Relaxed crystal structures

ScZrCo2 (Fm-3m), relaxed in r2SCAN:
{"group": "Fm-3m", "cell": {"a": 6.348}, "sites": [["Sc", "4a", 0, 0, 0], ["Zr", "4b", 0.5, 0.5, 0.5], ["Co", "8c", 0.25, 0.25, 0.25]]}

ScZr5Al2 (P4/mmm), relaxed in r2SCAN:
{"group": "P4/mmm", "cell": {"a": 4.38, "c": 8.748}, "sites": [["Al", "1a", 0, 0, 0], ["Al", "1b", 0, 0, 0.5], ["Sc", "1c", 0.5, 0.5, 0], ["Zr", "1d", 0.5, 0.5, 0.5], ["Zr", "4i", 0, 0.5, 0.2528]]}

ScZrTiRu3 (P4mm), relaxed in r2SCAN:
{"group": "P4mm", "cell": {"a": 3.173, "c": 9.547}, "sites": [["Ru", "1a", 0, 0, 0], ["Ru", "1a", 0, 0, 0.3482], ["Ru", "1a", 0, 0, 0.6896], ["Sc", "1b", 0.5, 0.5, 0.1751], ["Zr", "1b", 0.5, 0.5, 0.5147], ["Ti", "1b", 0.5, 0.5, 0.8507]]}

ScZrTiOs3 (P4mm), relaxed in r2SCAN:
{"group": "P4mm", "cell": {"a": 3.181, "c": 9.596}, "sites": [["Os", "1a", 0, 0, 0], ["Os", "1a", 0, 0, 0.3467], ["Os", "1a", 0, 0, 0.69], ["Sc", "1b", 0.5, 0.5, 0.1745], ["Zr", "1b", 0.5, 0.5, 0.5143], ["Ti", "1b", 0.5, 0.5, 0.8505]]}

ScZrTiReOs2 (P4mm), relaxed in r2SCAN:
{"group": "P4mm", "cell": {"a": 3.188, "c": 9.657}, "sites": [["Re", "1a", 0, 0, 0], ["Os", "1a", 0, 0, 0.3491], ["Os", "1a", 0, 0, 0.6908], ["Sc", "1b", 0.5, 0.5, 0.1778], ["Zr", "1b", 0.5, 0.5, 0.515], ["Ti", "1b", 0.5, 0.5, 0.848]]}

ScZrOs2 (P4/mmm), relaxed in r2SCAN:
{"group": "P4/mmm", "cell": {"a": 3.241, "c": 6.462}, "sites": [["Sc", "1a", 0, 0, 0], ["Zr", "1b", 0, 0, 0.5], ["Os", "2h", 0.5, 0.5, 0.2518]]}

ScZrTiOs2Ir (P4mm), relaxed in r2SCAN:
{"group": "P4mm", "cell": {"a": 3.193, "c": 9.584}, "sites": [["Ir", "1a", 0, 0, 0], ["Os", "1a", 0, 0, 0.3446], ["Os", "1a", 0, 0, 0.6916], ["Sc", "1b", 0.5, 0.5, 0.1755], ["Zr", "1b", 0.5, 0.5, 0.5108], ["Ti", "1b", 0.5, 0.5, 0.8448]]}

ScZr2Ti2Os5 (P4/mmm), relaxed in r2SCAN:
{"group": "P4/mmm", "cell": {"a": 3.179, "c": 15.98}, "sites": [["Sc", "1a", 0, 0, 0], ["Zr", "2g", 0, 0, 0.2037], ["Ti", "2g", 0, 0, 0.4046], ["Os", "2h", 0.5, 0.5, 0.1044], ["Os", "2h", 0.5, 0.5, 0.312], ["Os", "1d", 0.5, 0.5, 0.5]]}

ScZrVOs3 (P4mm), relaxed in r2SCAN:
{"group": "P4mm", "cell": {"a": 3.145, "c": 9.609}, "sites": [["Os", "1a", 0, 0, 0], ["Os", "1a", 0, 0, 0.3521], ["Os", "1a", 0, 0, 0.7018], ["Sc", "1b", 0.5, 0.5, 0.1813], ["Zr", "1b", 0.5, 0.5, 0.5195], ["V", "1b", 0.5, 0.5, 0.8552]]}

ScZrTaOs3 (P4mm), relaxed in r2SCAN:
{"group": "P4mm", "cell": {"a": 3.209, "c": 9.714}, "sites": [["Os", "1a", 0, 0, 0], ["Os", "1a", 0, 0, 0.3443], ["Os", "1a", 0, 0, 0.6856], ["Sc", "1b", 0.5, 0.5, 0.1773], ["Zr", "1b", 0.5, 0.5, 0.5059], ["Ta", "1b", 0.5, 0.5, 0.8469]]}

ScZrTiOs3 (P63mc), relaxed in r2SCAN:
{"group": "P6_3mc", "cell": {"a": 5.358, "c": 8.155}, "sites": [["Ti", "2a", 0, 0, 0], ["Sc", "2b", "1/3", "2/3", 0.0598], ["Zr", "2b", "1/3", "2/3", 0.4313], ["Os", "6c", 0.828, 0.172, 0.2488]]}

ScZrTiOs3 (P3m1), relaxed in r2SCAN:
{"group": "P3m1", "cell": {"a": 4.5, "c": 5.527}, "sites": [["Ti", "1a", 0, 0, 0], ["Sc", "1c", "2/3", "1/3", 0.324], ["Zr", "1b", "1/3", "2/3", 0.6606], ["Os", "1a", 0, 0, 0.4952], ["Os", "1c", "2/3", "1/3", 0.8355], ["Os", "1b", "1/3", "2/3", 0.1522]]}

ScZrTiOs3 (Amm2), relaxed in r2SCAN:
{"group": "Amm2", "cell": {"a": 3.185, "b": 4.518, "c": 13.49}, "sites": [["Ti", "2a", 0, 0, 0], ["Zr", "2a", 0, 0, 0.3308], ["Sc", "2a", 0, 0, 0.6623], ["Os", "2b", 0.5, 0, 0.4968], ["Os", "2b", 0.5, 0, 0.1581], ["Os", "2b", 0.5, 0, 0.8375]]}

ScZrTiOs3 (I4/mmm), relaxed in r2SCAN:
{"group": "I4/mmm", "cell": {"a": 4.491, "c": 19.22}, "sites": [["Sc", "4e", 0, 0, 0.0843], ["Zr", "4e", 0, 0, 0.4145], ["Ti", "4e", 0, 0, 0.2487], ["Os", "4c", 0, 0.5, 0], ["Os", "8g", 0, 0.5, 0.1726]]}
